Relaxed crystal structures

Ti2NiOs (Fm-3m), relaxed in r2SCAN:
{"group": "Fm-3m", "cell": {"a": 6.092}, "sites": [["Ti", "8c", 0.25, 0.25, 0.25], ["Ni", "4a", 0, 0, 0], ["Os", "4b", 0.5, 0.5, 0.5]]}

Ti2ReNi (Fm-3m), relaxed in r2SCAN:
{"group": "Fm-3m", "cell": {"a": 6.106}, "sites": [["Ti", "8c", 0.25, 0.25, 0.25], ["Ni", "4a", 0, 0, 0], ["Re", "4b", 0.5, 0.5, 0.5]]}

Hf2Ti3Ni2Os3 (Immm), relaxed in r2SCAN:
{"group": "Immm", "cell": {"a": 3.097, "b": 22.799, "c": 4.303}, "sites": [["Ti", "2a", 0, 0, 0], ["Os", "2d", 0.5, 0, 0.5], ["Ti", "4h", 0, 0.095, 0.5], ["Os", "4h", 0, 0.4031, 0.5], ["Hf", "4g", 0, 0.2017, 0], ["Ni", "4g", 0, 0.319, 0]]}

Hf2Ti3Ni2Os3 (Pmma), relaxed in r2SCAN:
{"group": "Pmma", "cell": {"a": 4.3, "b": 3.099, "c": 22.797}, "sites": [["Ti", "2e", 0.25, 0, 0.0478], ["Os", "2f", 0.25, 0.5, 0.952], ["Ti", "2e", 0.25, 0, 0.8559], ["Os", "2f", 0.25, 0.5, 0.1436], ["Ti", "2e", 0.25, 0, 0.2387], ["Os", "2f", 0.25, 0.5, 0.7593], ["Hf", "2e", 0.25, 0, 0.6542], ["Ni", "2f", 0.25, 0.5, 0.3247], ["Hf", "2f", 0.25, 0.5, 0.441], ["Ni", "2e", 0.25, 0, 0.5353]]}

Hf5Ti5Ni4Os6 (Pmm2), relaxed in r2SCAN:
{"group": "Pmm2", "cell": {"a": 3.123, "b": 4.334, "c": 22.859}, "sites": [["Hf", "1a", 0, 0, 0.0478], ["Ni", "1d", 0.5, 0.5, 0.0686], ["Ti", "1b", 0, 0.5, 0.1538], ["Os", "1c", 0.5, 0, 0.1518], ["Ti", "1a", 0, 0, 0.2475], ["Os", "1d", 0.5, 0.5, 0.248], ["Ti", "1b", 0, 0.5, 0.3429], ["Os", "1c", 0.5, 0, 0.3427], ["Ti", "1a", 0, 0, 0.4376], ["Os", "1d", 0.5, 0.5, 0.438], ["Ti", "1b", 0, 0.5, 0.5335], ["Os", "1c", 0.5, 0, 0.532], ["Hf", "1a", 0, 0, 0.6321], ["Os", "1d", 0.5, 0.5, 0.6332], ["Hf", "1b", 0, 0.5, 0.742], ["Ni", "1c", 0.5, 0, 0.7229], ["Hf", "1c", 0.5, 0, 0.8372], ["Ni", "1b", 0, 0.5, 0.8602], ["Hf", "1d", 0.5, 0.5, 0.9534], ["Ni", "1a", 0, 0, 0.93]]}

Hf2Ti3Ni2Os3 (P4mm), relaxed in r2SCAN:
{"group": "P4mm", "cell": {"a": 3.09, "c": 15.809}, "sites": [["Hf", "1a", 0, 0, 0], ["Ni", "1b", 0.5, 0.5, 0.0988], ["Hf", "1a", 0, 0, 0.2081], ["Ni", "1b", 0.5, 0.5, 0.3194], ["Ti", "1a", 0, 0, 0.4062], ["Os", "1b", 0.5, 0.5, 0.5023], ["Ti", "1a", 0, 0, 0.6008], ["Os", "1b", 0.5, 0.5, 0.6975], ["Ti", "1a", 0, 0, 0.7953], ["Os", "1b", 0.5, 0.5, 0.8923]]}

Hf2Ti3Ni2Os3 (Cmcm), relaxed in r2SCAN:
{"group": "Cmcm", "cell": {"a": 3.093, "b": 46.812, "c": 4.269}, "sites": [["Ti", "4c", 0, 0.0238, 0.25], ["Os", "4c", 0, 0.4769, 0.25], ["Ti", "4c", 0, 0.9297, 0.25], ["Os", "4c", 0, 0.57, 0.25], ["Ti", "4c", 0, 0.1216, 0.25], ["Os", "4c", 0, 0.3858, 0.25], ["Hf", "4c", 0, 0.3306, 0.25], ["Ni", "4c", 0, 0.1822, 0.25], ["Hf", "4c", 0, 0.7271, 0.25], ["Ni", "4c", 0, 0.784, 0.25]]}
